Relaxed structures from a DFT study of B at the coincidence interface of Rh(111) with Ta-terminated WC-type TaN(0001)

They can include metastable forms and reference structures, such as a clean host or a free molecule. Learned potentials proposed many of the starting structures, and made any amorphous part.

A periodic cell (BN39Rh96Ta52), relaxed in r2SCAN with the first 42 atoms held:
188
Lattice="10.7495 0 0 -5.3747 9.3093 0 -5.3747 3.1031 24.1894" pbc="T T T"
Rh 2.995 0.157 0.047
Rh 0.379 0.377 0.047
Rh -3.879 7.311 0.047
N 0.799 2.875 20.367
N 3.673 3.554 20.371
N -4.192 4.278 20.402
N -1.276 5.026 20.371
N 1.623 5.718 20.35
N -6.252 6.426 20.367
N -3.349 7.147 20.393
N -0.427 7.853 20.367
N 2.473 8.575 20.371
N -5.403 9.31 20.393
N -2.502 10.007 20.393
N 0.404 10.711 20.402
N -7.465 11.475 20.402
Ta 0.372 4.586 21.834
Ta 3.23 5.201 21.834
Ta 1.268 7.368 21.834
Ta -3.751 8.821 21.839
Ta 5.277 3.033 21.867
Ta -2.529 3.896 21.867
Ta -4.65 5.93 21.858
Ta -1.665 6.715 21.858
Ta -6.618 8.068 21.858
Ta -0.798 9.489 21.858
Ta -8.628 10.225 21.867
Ta -5.806 11.045 21.858
Ta -2.97 11.681 21.858
Rh 0.361 3.271 24.041
Rh 3.103 3.512 24.026
Rh -1.027 5.54 24.026
Rh 1.623 5.718 23.971
Rh -6.376 5.848 24.041
Rh 0.135 8.035 24.041
Rh -7.955 8.103 24.026
Rh -5.049 8.054 24.039
Rh -2.438 8.081 24.039
Rh -3.767 10.329 24.039
Rh -3.614 5.725 24.094
Rh -6.501 10.251 24.094
Rh -1.139 10.488 24.094
Rh 5.699 1.811 2.124
Rh 8.365 1.872 2.122
Rh 4.321 4.116 2.125
Rh 6.981 4.147 2.126
Rh -1.083 4.189 2.125
Rh 1.652 4.162 2.114
Rh 0.289 6.481 2.114
Rh 2.98 6.499 2.111
Rh 1.681 8.834 2.118
Rh 3.019 1.792 2.163
Rh 0.306 1.892 2.17
Rh -2.449 6.482 2.163
Rh 5.616 6.465 2.172
Rh -3.736 8.819 2.238
Rh -1.004 8.782 2.169
Rh 4.348 8.868 2.158
Rh 4.344 1.044 4.336
Rh 7.034 1.048 4.306
Rh -1.031 1.07 4.327
Rh -2.382 3.396 4.306
Rh 0.313 3.407 4.322
Rh 2.983 3.382 4.327
Rh 5.663 3.374 4.311
Rh -3.747 5.709 4.33
Rh -1.031 5.721 4.319
Rh 1.652 5.71 4.31
Rh 4.308 5.7 4.324
Rh 0.325 8.028 4.318
Rh 2.993 8.032 4.32
Rh 1.651 1.07 4.367
Rh -5.085 8.038 4.361
Rh -2.377 8.034 4.362
Rh -1.042 2.589 6.483
Rh 1.639 2.622 6.537
Rh 4.325 2.622 6.503
Rh 7.037 2.599 6.46
Rh -2.35 4.94 6.468
Rh 2.996 4.934 6.537
Rh 5.687 4.94 6.491
Rh 0.33 4.952 6.518
Rh 4.331 7.239 6.52
Rh -3.72 7.257 6.515
Rh -1.001 7.269 6.514
Rh 1.662 7.252 6.526
Rh -5.072 9.578 6.523
Rh -2.38 9.601 6.526
Rh 0.308 9.594 6.493
Rh 2.994 9.561 6.487
Rh 8.378 1.747 8.639
Rh 5.66 1.861 8.647
Rh -0.871 4.054 8.632
Rh 7.022 4.12 8.596
Rh 0.306 1.756 8.739
Rh 2.979 1.846 8.71
Rh 4.37 4.193 8.717
Rh -5.037 6.498 8.708
Rh 0.338 6.5 8.744
Rh -2.336 6.583 8.656
Rh -3.721 8.814 8.716
Rh 1.624 8.8 8.686
Rh 4.346 8.76 8.695
Rh -1.044 8.865 8.719
Rh 1.705 4.163 8.771
Rh 3.009 6.487 8.759
B -2.258 4.875 9.779
Rh 5.787 3.456 10.844
Rh 1.579 10.377 10.78
Rh -6.462 10.229 10.939
Rh -2.271 3.183 10.96
Rh -3.648 5.767 11.003
Rh 4.395 5.814 11.04
Rh -5.023 8.024 11.014
Rh 2.852 8.046 11.02
Rh -2.355 8.113 11.028
Rh 0.233 8.057 10.992
Rh -3.733 10.341 11.01
Rh -1.042 10.51 10.968
Rh 0.474 3.292 11.056
Rh 3.137 3.519 11.055
Rh -0.903 5.63 11.103
Rh 1.675 5.703 11.119
Ta -0.467 1.751 13.206
Ta 2.38 2.376 13.216
Ta 5.254 3.047 13.208
Ta -2.571 3.897 13.248
Ta -1.712 6.72 13.235
Ta 1.253 7.373 13.239
Ta 4.117 8.083 13.214
Ta -3.776 8.835 13.216
Ta -0.828 9.494 13.212
Ta 2.09 10.245 13.191
Ta 0.354 4.575 13.259
Ta 3.22 5.201 13.253
Ta -4.664 5.946 13.257
N -2.112 2.172 14.677
N 0.781 2.875 14.709
N 3.655 3.559 14.708
N -4.218 4.288 14.697
N -1.297 5.027 14.717
N 1.607 5.721 14.726
N 4.478 6.437 14.716
N -3.369 7.157 14.69
N -0.445 7.856 14.702
N 2.454 8.582 14.693
N -5.418 9.32 14.673
N -2.522 10.013 14.674
N 0.378 10.716 14.67
Ta 2.438 2.374 16.102
Ta 5.327 3.087 16.1
Ta -2.535 3.818 16.11
Ta 0.364 4.532 16.116
Ta 3.26 5.24 16.115
Ta -4.604 5.961 16.112
Ta -1.703 6.679 16.108
Ta 1.201 7.394 16.108
Ta -6.657 8.117 16.1
Ta -3.766 8.828 16.096
Ta -0.864 9.536 16.097
Ta 2.029 10.261 16.091
Ta -5.832 10.983 16.098
N 0.786 2.855 17.538
N 3.683 3.561 17.54
N -4.183 4.285 17.545
N -1.291 5.008 17.543
N 1.613 5.722 17.54
N -6.243 6.44 17.541
N -3.354 7.155 17.541
N -0.453 7.87 17.537
N 2.448 8.595 17.536
N -5.413 9.309 17.536
N -2.517 10.013 17.536
N 0.38 10.729 17.537
N -7.483 11.455 17.539
Ta 5.338 3.084 18.982
Ta -2.524 3.815 18.984
Ta 0.374 4.53 18.968
Ta 3.27 5.237 18.967
Ta -4.593 5.956 18.979
Ta -1.695 6.676 18.976
Ta 1.211 7.392 18.966
Ta -6.647 8.112 18.973
Ta -3.757 8.823 18.975
Ta -0.855 9.533 18.975
Ta -8.71 10.258 18.979
Ta -5.823 10.98 18.975
Ta -2.928 11.681 18.974

A periodic cell (BN39Rh96Ta52), relaxed in r2SCAN with the first 42 atoms held:
188
Lattice="10.7495 0 0 -5.3747 9.3093 0 -5.3747 3.1031 24.1894" pbc="T T T"
Rh 2.995 0.157 0.047
Rh 0.379 0.377 0.047
Rh -3.879 7.311 0.047
N 0.799 2.875 20.367
N 3.673 3.554 20.371
N -4.192 4.278 20.402
N -1.276 5.026 20.371
N 1.623 5.718 20.35
N -6.252 6.426 20.367
N -3.349 7.147 20.393
N -0.427 7.853 20.367
N 2.473 8.575 20.371
N -5.403 9.31 20.393
N -2.502 10.007 20.393
N 0.404 10.711 20.402
N -7.465 11.475 20.402
Ta 0.372 4.586 21.834
Ta 3.23 5.201 21.834
Ta 1.268 7.368 21.834
Ta -3.751 8.821 21.839
Ta 5.277 3.033 21.867
Ta -2.529 3.896 21.867
Ta -4.65 5.93 21.858
Ta -1.665 6.715 21.858
Ta -6.618 8.068 21.858
Ta -0.798 9.489 21.858
Ta -8.628 10.225 21.867
Ta -5.806 11.045 21.858
Ta -2.97 11.681 21.858
Rh 0.361 3.271 24.041
Rh 3.103 3.512 24.026
Rh -1.027 5.54 24.026
Rh 1.623 5.718 23.971
Rh -6.376 5.848 24.041
Rh 0.135 8.035 24.041
Rh -7.955 8.103 24.026
Rh -5.049 8.054 24.039
Rh -2.438 8.081 24.039
Rh -3.767 10.329 24.039
Rh -3.614 5.725 24.094
Rh -6.501 10.251 24.094
Rh -1.139 10.488 24.094
Rh 5.685 1.816 2.126
Rh 8.35 1.876 2.127
Rh 4.307 4.122 2.123
Rh -1.099 4.194 2.123
Rh 1.637 4.165 2.111
Rh 6.965 4.153 2.127
Rh 0.274 6.484 2.111
Rh 2.964 6.505 2.111
Rh 1.667 8.839 2.123
Rh 3.003 1.796 2.162
Rh 0.289 1.897 2.17
Rh -2.462 6.486 2.163
Rh 5.601 6.473 2.17
Rh -3.75 8.822 2.238
Rh -1.017 8.785 2.17
Rh 4.333 8.874 2.162
Rh 4.32 1.049 4.335
Rh -1.056 1.08 4.336
Rh 7.012 1.057 4.311
Rh -2.407 3.407 4.311
Rh 0.284 3.413 4.32
Rh 2.957 3.388 4.319
Rh 5.642 3.383 4.312
Rh -3.768 5.718 4.335
Rh -1.06 5.729 4.319
Rh 1.624 5.718 4.309
Rh 4.29 5.71 4.32
Rh 0.297 8.032 4.319
Rh 2.974 8.038 4.319
Rh 1.626 1.074 4.367
Rh -5.105 8.043 4.367
Rh -2.4 8.039 4.366
Rh -1.066 2.613 6.498
Rh 1.604 2.631 6.53
Rh 4.287 2.631 6.491
Rh 6.998 2.616 6.463
Rh 5.657 4.943 6.497
Rh -2.383 4.955 6.49
Rh 0.295 4.955 6.51
Rh 2.949 4.95 6.509
Rh 4.304 7.246 6.529
Rh -3.744 7.268 6.53
Rh -1.041 7.279 6.529
Rh 1.625 7.251 6.509
Rh -5.103 9.591 6.53
Rh -2.411 9.607 6.53
Rh 0.278 9.6 6.497
Rh 2.964 9.569 6.49
Rh 8.333 1.784 8.619
Rh 5.61 1.874 8.619
Rh -1.019 4.162 8.649
Rh 7.05 4.188 8.62
Rh 0.25 1.801 8.727
Rh 2.928 1.86 8.704
Rh 4.291 4.21 8.65
Rh -2.373 6.518 8.704
Rh 5.701 6.489 8.726
Rh -3.754 8.822 8.711
Rh 1.593 8.783 8.65
Rh 4.311 8.778 8.704
Rh -1.086 8.866 8.727
Rh 1.624 4.166 8.755
Rh 0.275 6.494 8.756
Rh 2.965 6.499 8.755
Rh -2.302 3.322 10.755
Rh 5.662 3.516 10.754
Rh 1.512 10.318 10.753
Rh 0.364 3.314 11.024
Rh 3.07 3.523 11.046
Rh -1 5.564 11.047
Rh -3.614 5.702 10.972
Rh 4.334 5.829 11.022
Rh -5.061 8.021 11.003
Rh 0.171 8.012 11.024
Rh -2.405 8.088 11.002
Rh 2.8 8.069 11.047
Rh -6.524 10.264 10.972
Rh -3.79 10.355 11.003
Rh -1.116 10.501 10.973
Rh 1.623 5.718 11.122
B 6.999 2.615 11.936
Ta -0.435 1.719 13.211
Ta 2.383 2.362 13.213
Ta 5.206 3.06 13.235
Ta -2.47 3.947 13.235
Ta -4.633 5.936 13.211
Ta -1.664 6.739 13.213
Ta -6.599 8.055 13.213
Ta -3.752 8.822 13.206
Ta -0.814 9.501 13.211
Ta 2.134 10.15 13.236
Ta 0.379 4.584 13.251
Ta 3.228 5.207 13.251
Ta 1.263 7.363 13.251
N -2.084 2.152 14.673
N 0.797 2.872 14.709
N 3.66 3.562 14.719
N -4.183 4.291 14.674
N -1.262 5.033 14.719
N 1.624 5.718 14.735
N 4.502 6.426 14.709
N -3.346 7.151 14.671
N -0.428 7.857 14.709
N 2.472 8.56 14.719
N -5.401 9.306 14.671
N -2.507 10.008 14.671
N 0.388 10.713 14.674
Ta 2.448 2.37 16.103
Ta 5.344 3.085 16.101
Ta -2.518 3.813 16.101
Ta 0.381 4.529 16.116
Ta 3.275 5.237 16.116
Ta -4.584 5.954 16.099
Ta -1.688 6.679 16.103
Ta 1.215 7.389 16.116
Ta -6.639 8.106 16.103
Ta -3.751 8.821 16.091
Ta -0.852 9.534 16.099
Ta 2.044 10.257 16.101
Ta -5.819 10.976 16.099
N 0.795 2.852 17.538
N 3.693 3.558 17.54
N -4.169 4.282 17.537
N -1.282 5.006 17.54
N 1.623 5.718 17.542
N -6.23 6.434 17.538
N -3.344 7.151 17.535
N -0.445 7.869 17.538
N 2.459 8.591 17.54
N -5.402 9.304 17.535
N -2.508 10.01 17.535
N 0.389 10.729 17.538
N -7.473 11.453 17.537
Ta 5.343 3.083 18.981
Ta -2.519 3.814 18.981
Ta 0.378 4.529 18.968
Ta 3.276 5.235 18.968
Ta -4.587 5.954 18.976
Ta -1.691 6.675 18.974
Ta 1.216 7.391 18.968
Ta -6.641 8.11 18.974
Ta -3.751 8.821 18.974
Ta -0.85 9.532 18.976
Ta -8.704 10.257 18.981
Ta -5.817 10.978 18.975
Ta -2.923 11.679 18.974

A periodic cell (BN39Rh95Ta52), relaxed in r2SCAN with the first 42 atoms held:
187
Lattice="10.7495 0 0 -5.3747 9.3093 0 -5.3747 3.1031 24.1894" pbc="T T T"
Rh 2.995 0.157 0.047
Rh 0.379 0.377 0.047
Rh -3.879 7.311 0.047
N 0.799 2.875 20.367
N 3.673 3.554 20.371
N -4.192 4.278 20.402
N -1.276 5.026 20.371
N 1.623 5.718 20.35
N -6.252 6.426 20.367
N -3.349 7.147 20.393
N -0.427 7.853 20.367
N 2.473 8.575 20.371
N -5.403 9.31 20.393
N -2.502 10.007 20.393
N 0.404 10.711 20.402
N -7.465 11.475 20.402
Ta 0.372 4.586 21.834
Ta 3.23 5.201 21.834
Ta 1.268 7.368 21.834
Ta -3.751 8.821 21.839
Ta 5.277 3.033 21.867
Ta -2.529 3.896 21.867
Ta -4.65 5.93 21.858
Ta -1.665 6.715 21.858
Ta -6.618 8.068 21.858
Ta -0.798 9.489 21.858
Ta -8.628 10.225 21.867
Ta -5.806 11.045 21.858
Ta -2.97 11.681 21.858
Rh 0.361 3.271 24.041
Rh 3.103 3.512 24.026
Rh -1.027 5.54 24.026
Rh 1.623 5.718 23.971
Rh -6.376 5.848 24.041
Rh 0.135 8.035 24.041
Rh -7.955 8.103 24.026
Rh -5.049 8.054 24.039
Rh -2.438 8.081 24.039
Rh -3.767 10.329 24.039
Rh -3.614 5.725 24.094
Rh -6.501 10.251 24.094
Rh -1.139 10.488 24.094
Rh 5.705 1.814 2.134
Rh 8.372 1.873 2.138
Rh 4.326 4.118 2.137
Rh 6.99 4.149 2.139
Rh -1.074 4.19 2.142
Rh 1.653 4.164 2.133
Rh 0.291 6.483 2.127
Rh 2.981 6.5 2.127
Rh 1.684 8.836 2.135
Rh 3.024 1.794 2.175
Rh 0.312 1.893 2.185
Rh -2.443 6.483 2.176
Rh 5.622 6.466 2.183
Rh -3.734 8.82 2.246
Rh -1.001 8.786 2.178
Rh 4.351 8.869 2.172
Rh 7.043 1.054 4.327
Rh -2.369 3.4 4.33
Rh 5.678 3.378 4.325
Rh 1.651 5.717 4.334
Rh 4.316 5.702 4.343
Rh 0.325 8.036 4.34
Rh 2.996 8.035 4.342
Rh 4.355 1.048 4.353
Rh -1.027 1.068 4.352
Rh 1.66 1.064 4.386
Rh 0.326 3.404 4.351
Rh 2.997 3.383 4.351
Rh -3.737 5.71 4.354
Rh -1.026 5.725 4.353
Rh -5.077 8.033 4.381
Rh -2.369 8.035 4.379
Rh -1.011 2.601 6.51
Rh 4.34 2.626 6.53
Rh 7.056 2.613 6.489
Rh -2.338 4.939 6.521
Rh 5.696 4.936 6.52
Rh 4.334 7.236 6.548
Rh -3.699 7.259 6.541
Rh -5.064 9.58 6.549
Rh 0.327 9.611 6.537
Rh 2.996 9.564 6.522
Rh 1.66 2.612 6.57
Rh 0.326 4.929 6.563
Rh 2.987 4.938 6.556
Rh -0.998 7.279 6.55
Rh 1.654 7.253 6.555
Rh -2.359 9.602 6.552
Rh 8.381 1.759 8.682
Rh 5.689 1.935 8.661
Rh -1 4.087 8.734
Rh -3.63 4.178 8.672
Rh 4.345 4.219 8.718
Rh -5.003 6.488 8.738
Rh -2.32 6.511 8.71
Rh -3.693 8.814 8.726
Rh 4.357 8.757 8.708
Rh 0.331 1.77 8.754
Rh 3.028 1.843 8.766
Rh 1.673 4.139 8.784
Rh 0.312 6.465 8.77
Rh 2.983 6.503 8.771
Rh 1.581 8.844 8.783
Rh -1.035 8.872 8.772
B 2.18 10.111 10.492
Rh 5.751 3.684 10.823
Rh -2.406 3.161 10.874
Rh 0.417 3.239 11.047
Rh -3.526 5.726 10.973
Rh 4.324 5.863 11.024
Rh 0.121 7.83 11.049
Rh -5.008 8.014 11.015
Rh -2.375 8.096 10.977
Rh -6.456 10.215 10.951
Rh -3.62 10.346 11.034
Rh 3.168 3.418 11.069
Rh -0.987 5.435 11.064
Rh 1.652 5.654 11.121
Rh 2.743 8.086 11.071
Rh 0.195 10.491 11.122
Ta 2.057 10.244 13.075
Ta -0.468 1.732 13.217
Ta 2.37 2.376 13.228
Ta 5.261 3.007 13.203
Ta -2.534 3.893 13.206
Ta 3.231 5.192 13.243
Ta -4.663 5.918 13.191
Ta -1.688 6.712 13.197
Ta 1.258 7.366 13.243
Ta -6.626 8.089 13.206
Ta -3.77 8.818 13.209
Ta -0.876 9.481 13.191
Ta 0.357 4.575 13.254
N -2.121 2.157 14.64
N 0.371 10.707 14.643
N 0.775 2.874 14.713
N 3.66 3.552 14.703
N -4.209 4.28 14.665
N -1.291 5.025 14.699
N 1.61 5.72 14.723
N 4.488 6.429 14.691
N -3.364 7.147 14.659
N -0.448 7.868 14.684
N 2.456 8.597 14.661
N -5.422 9.316 14.669
N -2.535 10.007 14.685
Ta 2.436 2.372 16.102
Ta 5.329 3.083 16.087
Ta -2.536 3.812 16.085
Ta 0.365 4.533 16.111
Ta 3.264 5.238 16.105
Ta -4.6 5.954 16.086
Ta -1.703 6.677 16.089
Ta 1.202 7.398 16.098
Ta -6.658 8.114 16.086
Ta -3.767 8.822 16.087
Ta -0.868 9.534 16.084
Ta 2.027 10.259 16.056
Ta -5.836 10.979 16.091
N 0.784 2.854 17.536
N 3.685 3.56 17.535
N -4.181 4.282 17.531
N -1.293 5.007 17.532
N 1.615 5.722 17.534
N -6.24 6.437 17.529
N -3.353 7.15 17.528
N -0.454 7.869 17.529
N 2.447 8.596 17.522
N -5.415 9.305 17.53
N -2.517 10.009 17.533
N 0.381 10.726 17.524
N -7.488 11.452 17.525
Ta 5.339 3.083 18.975
Ta -2.525 3.813 18.975
Ta 0.373 4.53 18.964
Ta 3.271 5.236 18.963
Ta -4.592 5.954 18.97
Ta -1.695 6.675 18.968
Ta 1.211 7.392 18.96
Ta -6.647 8.111 18.966
Ta -3.757 8.821 18.97
Ta -0.855 9.532 18.969
Ta -8.711 10.258 18.969
Ta -5.824 10.979 18.971
Ta -2.928 11.68 18.972

A periodic cell (N39Rh96Ta52), relaxed in r2SCAN with the first 42 atoms held:
187
Lattice="10.7495 0 0 -5.3747 9.3093 0 -5.3747 3.1031 24.1894" pbc="T T T"
Rh 2.995 0.157 0.047
Rh 0.379 0.377 0.047
Rh -3.879 7.311 0.047
N 0.799 2.875 20.367
N 3.673 3.554 20.371
N -4.192 4.278 20.402
N -1.276 5.026 20.371
N 1.623 5.718 20.35
N -6.252 6.426 20.367
N -3.349 7.147 20.393
N -0.427 7.853 20.367
N 2.473 8.575 20.371
N -5.403 9.31 20.393
N -2.502 10.007 20.393
N 0.404 10.711 20.402
N -7.465 11.475 20.402
Ta 0.372 4.586 21.834
Ta 3.23 5.201 21.834
Ta 1.268 7.368 21.834
Ta -3.751 8.821 21.839
Ta 5.277 3.033 21.867
Ta -2.529 3.896 21.867
Ta -4.65 5.93 21.858
Ta -1.665 6.715 21.858
Ta -6.618 8.068 21.858
Ta -0.798 9.489 21.858
Ta -8.628 10.225 21.867
Ta -5.806 11.045 21.858
Ta -2.97 11.681 21.858
Rh 0.361 3.271 24.041
Rh 3.103 3.512 24.026
Rh -1.027 5.54 24.026
Rh 1.623 5.718 23.971
Rh -6.376 5.848 24.041
Rh 0.135 8.035 24.041
Rh -7.955 8.103 24.026
Rh -5.049 8.054 24.039
Rh -2.438 8.081 24.039
Rh -3.767 10.329 24.039
Rh -3.614 5.725 24.094
Rh -6.501 10.251 24.094
Rh -1.139 10.488 24.094
Rh 5.683 1.817 2.132
Rh 8.348 1.877 2.132
Rh 4.305 4.123 2.132
Rh -1.1 4.194 2.132
Rh 1.634 4.166 2.121
Rh 6.963 4.155 2.132
Rh 0.273 6.486 2.121
Rh 2.963 6.506 2.122
Rh 1.664 8.84 2.133
Rh 3.002 1.797 2.169
Rh 0.287 1.897 2.177
Rh -2.464 6.487 2.169
Rh 5.6 6.474 2.177
Rh -3.751 8.823 2.244
Rh -1.019 8.787 2.179
Rh 4.331 8.875 2.169
Rh -1.061 1.083 4.345
Rh 4.319 1.052 4.345
Rh 7.009 1.059 4.323
Rh -2.411 3.409 4.323
Rh 0.282 3.417 4.336
Rh 2.956 3.393 4.336
Rh 5.639 3.385 4.323
Rh -3.771 5.718 4.345
Rh -1.061 5.727 4.337
Rh 1.621 5.72 4.322
Rh 4.285 5.712 4.336
Rh 0.296 8.033 4.337
Rh 2.967 8.041 4.337
Rh 1.623 1.077 4.375
Rh -5.109 8.044 4.375
Rh -2.402 8.04 4.376
Rh -1.072 2.615 6.513
Rh 1.6 2.634 6.542
Rh 4.288 2.635 6.511
Rh 6.993 2.618 6.485
Rh 5.654 4.945 6.513
Rh -2.39 4.953 6.511
Rh 0.283 4.951 6.548
Rh 2.952 4.95 6.548
Rh -3.746 7.27 6.538
Rh -1.047 7.282 6.542
Rh 1.618 7.264 6.549
Rh 4.3 7.25 6.542
Rh -5.109 9.592 6.538
Rh -2.415 9.612 6.538
Rh 0.273 9.605 6.514
Rh 2.956 9.577 6.511
Rh 0.246 1.799 8.732
Rh 8.318 1.789 8.657
Rh 2.924 1.863 8.714
Rh 5.608 1.885 8.658
Rh -1.044 4.141 8.709
Rh 4.315 4.21 8.71
Rh 7.046 4.184 8.657
Rh -2.379 6.521 8.713
Rh 5.7 6.497 8.733
Rh -3.758 8.826 8.721
Rh 1.577 8.817 8.713
Rh 4.306 8.785 8.714
Rh -1.096 8.871 8.735
Rh 1.62 4.168 8.765
Rh 0.268 6.497 8.766
Rh 2.961 6.506 8.766
Rh -2.373 3.288 10.82
Rh 5.72 3.49 10.823
Rh 1.498 10.397 10.827
Rh 0.342 3.314 11.022
Rh 3.052 3.525 11.029
Rh -1.003 5.577 11.03
Rh -3.613 5.694 10.963
Rh 4.337 5.825 11.021
Rh -5.066 8.025 11.013
Rh 0.17 8.029 11.024
Rh -2.41 8.093 11.012
Rh 2.802 8.068 11.033
Rh -6.545 10.27 10.966
Rh -3.798 10.359 11.013
Rh -1.117 10.518 10.969
Rh 1.618 5.723 11.119
Ta -0.433 1.73 13.204
Ta 2.408 2.369 13.207
Ta 5.285 3.034 13.197
Ta -2.53 3.89 13.197
Ta 0.368 4.585 13.244
Ta 3.233 5.196 13.244
Ta -4.643 5.928 13.204
Ta -1.67 6.715 13.207
Ta 1.27 7.373 13.244
Ta -6.616 8.07 13.208
Ta -3.751 8.822 13.205
Ta -0.801 9.495 13.204
Ta 2.119 10.229 13.197
N -2.086 2.162 14.666
N 0.801 2.873 14.699
N 3.676 3.553 14.697
N -4.19 4.282 14.666
N -1.276 5.024 14.697
N 1.624 5.718 14.721
N 4.499 6.427 14.698
N -3.349 7.148 14.665
N -0.428 7.854 14.698
N 2.473 8.577 14.697
N -5.401 9.309 14.665
N -2.503 10.006 14.665
N 0.4 10.709 14.666
Ta 2.453 2.37 16.095
Ta 5.344 3.083 16.089
Ta -2.518 3.813 16.089
Ta 0.38 4.528 16.107
Ta 3.276 5.235 16.107
Ta -4.586 5.954 16.092
Ta -1.69 6.674 16.094
Ta 1.215 7.39 16.107
Ta -6.641 8.11 16.095
Ta -3.751 8.821 16.086
Ta -0.85 9.531 16.092
Ta 2.045 10.257 16.089
Ta -5.816 10.978 16.092
N 0.797 2.853 17.533
N 3.695 3.558 17.534
N -4.17 4.282 17.533
N -1.282 5.005 17.533
N 1.624 5.718 17.535
N -6.231 6.435 17.533
N -3.344 7.15 17.53
N -0.445 7.867 17.533
N 2.459 8.591 17.534
N -5.402 9.304 17.531
N -2.507 10.009 17.531
N 0.39 10.727 17.533
N -7.472 11.454 17.533
Ta 5.344 3.083 18.977
Ta -2.519 3.814 18.977
Ta 0.379 4.529 18.964
Ta 3.275 5.235 18.964
Ta -4.587 5.953 18.972
Ta -1.691 6.674 18.97
Ta 1.216 7.39 18.964
Ta -6.641 8.11 18.97
Ta -3.751 8.821 18.971
Ta -0.85 9.531 18.972
Ta -8.704 10.258 18.977
Ta -5.817 10.979 18.972
Ta -2.922 11.679 18.97
